Relaxed structures: amorphous Sn57In35Zn8 oxide

A learned potential made each cell by melting and quenching, and DFT then relaxed it at 0 K.

A cell of the glass, with its volume free (In14O66Sn21Zn3), relaxed in r2SCAN+rVV10:
104
Lattice="11.0571 0 0 0 11.0571 0 0 0 11.0571" pbc="T T T"
In 6.199 1.264 0.547
O 4.253 2.156 0.647
O 8.006 5.96 0.656
O 3.126 7.942 0.662
O 5.979 7.865 0.661
Sn 10.92 9.997 0.689
O 1.772 10.714 0.999
In 7.815 3.923 1.185
In 9.87 6.846 1.183
O 0.959 5.581 1.323
O 9.51 2.304 1.482
O 1.907 2.809 1.574
In 3.769 4.193 1.61
O 7.25 10.837 1.63
Sn 5.675 9.538 1.699
Sn 2.883 1.052 1.757
Sn 0.057 3.515 1.798
O 0.289 8.26 1.774
O 5.829 4.722 1.945
Sn 1.976 7.196 2.089
O 9.6 4.839 2.227
O 6.926 2.325 2.41
In 6.808 6.6 2.402
O 9.99 10.645 2.351
O 8.584 7.903 2.529
O 4.332 10.849 2.465
Sn 8.583 1.16 2.799
O 3.499 5.973 2.766
O 5.875 8.229 3.266
O 3.797 3.263 3.504
O 2.297 0.993 3.64
O 0.422 3.788 3.752
Sn 9.254 9.276 3.778
In 5.947 3.692 3.925
O 7.501 5.167 3.976
O 1.77 7.296 4.049
O 8.929 2.639 4.338
Sn 9.464 4.705 4.313
O 8.602 0.047 4.419
O 10.078 6.611 4.506
Sn 2.001 2.784 4.57
O 5.872 10.48 4.602
In 4.045 0.335 4.673
Sn 3.386 6.056 4.798
O 10.879 9.382 4.996
O 5.739 1.997 5.217
O 0.376 1.469 5.259
O 4.186 7.83 5.28
Sn 6.018 8.621 5.29
O 8.066 8.757 5.346
Zn 7.074 0.53 5.571
O 2.216 4.527 5.635
O 4.917 4.82 5.636
Sn 0.415 7.51 5.583
O 2.722 10.274 5.821
O 3.128 1.885 6.025
Sn 9.744 2.133 6.229
O 9.847 4.148 6.233
Sn 0.85 10.772 6.257
O 2.094 6.83 6.425
O 6.605 7.049 6.45
Sn 4.751 2.735 6.798
O 8.09 1.277 6.975
O 5.3 9.707 7.036
In 8.493 7.688 7.101
In 3.308 8.617 7.082
O 10.448 6.795 7.236
O 1.108 8.987 7.237
O 6.419 3.692 7.529
O 10.86 0.866 7.616
Sn 2.379 5.245 7.6
Sn 5.939 5.632 7.653
O 4.089 6.479 7.791
O 3.715 3.835 8.128
Zn 9.8 4.964 8.057
O 9.552 9.22 8.075
O 8.036 6.016 8.402
O 4.915 1.372 8.482
O 0.838 4.297 8.465
O 9.515 2.972 8.579
In 7.505 2.361 8.723
In 0.127 7.975 8.888
Sn 5.459 10.313 8.945
O 7.032 8.901 9.113
O 1.947 6.623 9.222
O 3.814 9.008 9.157
Sn 11.035 1.924 9.423
O 7.184 0.403 9.553
Sn 8.673 10.127 9.572
O 1.847 1.441 9.696
O 5.699 5.887 9.688
In 3.502 2.592 9.765
In 3.956 6.91 10.062
O 0.863 9.359 10.141
O 10.463 6.37 10.191
In 7.307 7.113 10.187
O 10.032 0.408 10.403
Sn 1.039 5.167 10.352
O 6.977 2.929 10.635
O 3.068 4.663 10.708
Zn 2.702 9.649 10.653
O 11.037 3.509 10.824
O 5 10.591 10.948
O 9.272 8.864 10.994
